Relaxed structures: Im-3m Mo(110) on P3121 BiPO4(10-10)

12 cells of Mo(110) on 2 of BiPO4(10-10), with [001] along [0001]; the film is strained by +4.1% and +2.3% in the plane and −2.5% along its normal. The learned potential PET-MAD placed the film on the substrate, for up to three pairs of terminations. DFT then relaxed up to 6 Å on each side of the interface, with the rest of the substrate held and the rest of the film rigid, and the same atoms of each slab alone.

The strained slab of Im-3m Mo(110) alone (Mo72), relaxed in r2SCAN+rVV10:
72
Lattice="6.4439 0 0 0 13.9054 0 0 0 24" pbc="T T F"
Mo 0.817 1.967 6.696
Mo 4.039 1.967 6.696
Mo 2.428 4.284 6.696
Mo 5.65 4.284 6.696
Mo 0.817 6.602 6.696
Mo 4.039 6.602 6.696
Mo 2.428 8.919 6.696
Mo 5.65 8.919 6.696
Mo 0.817 11.237 6.696
Mo 4.039 11.237 6.696
Mo 2.428 13.554 6.696
Mo 5.65 13.554 6.696
Mo 2.427 1.967 8.729
Mo 5.649 1.967 8.729
Mo 0.816 4.285 8.729
Mo 4.038 4.285 8.729
Mo 2.427 6.602 8.729
Mo 5.649 6.602 8.729
Mo 0.816 8.92 8.729
Mo 4.038 8.92 8.729
Mo 2.427 11.237 8.729
Mo 5.649 11.237 8.729
Mo 0.816 13.555 8.729
Mo 4.038 13.555 8.729
Mo 0.816 1.967 10.905
Mo 4.038 1.967 10.905
Mo 2.427 4.284 10.905
Mo 5.649 4.284 10.905
Mo 0.816 6.602 10.905
Mo 4.038 6.602 10.905
Mo 2.427 8.919 10.905
Mo 5.649 8.919 10.905
Mo 0.816 11.237 10.905
Mo 4.038 11.237 10.905
Mo 2.427 13.555 10.905
Mo 5.649 13.555 10.905
Mo 2.427 1.967 13.067
Mo 5.649 1.967 13.067
Mo 0.816 4.284 13.067
Mo 4.038 4.284 13.067
Mo 2.427 6.602 13.067
Mo 5.649 6.602 13.067
Mo 0.816 8.919 13.067
Mo 4.038 8.919 13.067
Mo 2.427 11.237 13.067
Mo 5.649 11.237 13.067
Mo 0.816 13.555 13.067
Mo 4.038 13.555 13.067
Mo 0.82 1.966 15.263
Mo 4.041 1.966 15.263
Mo 2.431 4.284 15.263
Mo 5.652 4.284 15.263
Mo 0.82 6.601 15.263
Mo 4.041 6.601 15.263
Mo 2.431 8.919 15.263
Mo 5.652 8.919 15.263
Mo 0.82 11.236 15.263
Mo 4.041 11.236 15.263
Mo 2.431 13.554 15.263
Mo 5.652 13.554 15.263
Mo 2.431 1.964 17.295
Mo 5.652 1.964 17.295
Mo 0.82 4.281 17.295
Mo 4.042 4.281 17.295
Mo 2.431 6.599 17.295
Mo 5.652 6.599 17.295
Mo 0.82 8.916 17.295
Mo 4.042 8.916 17.295
Mo 2.431 11.234 17.295
Mo 5.652 11.234 17.295
Mo 0.82 13.552 17.295
Mo 4.042 13.552 17.295
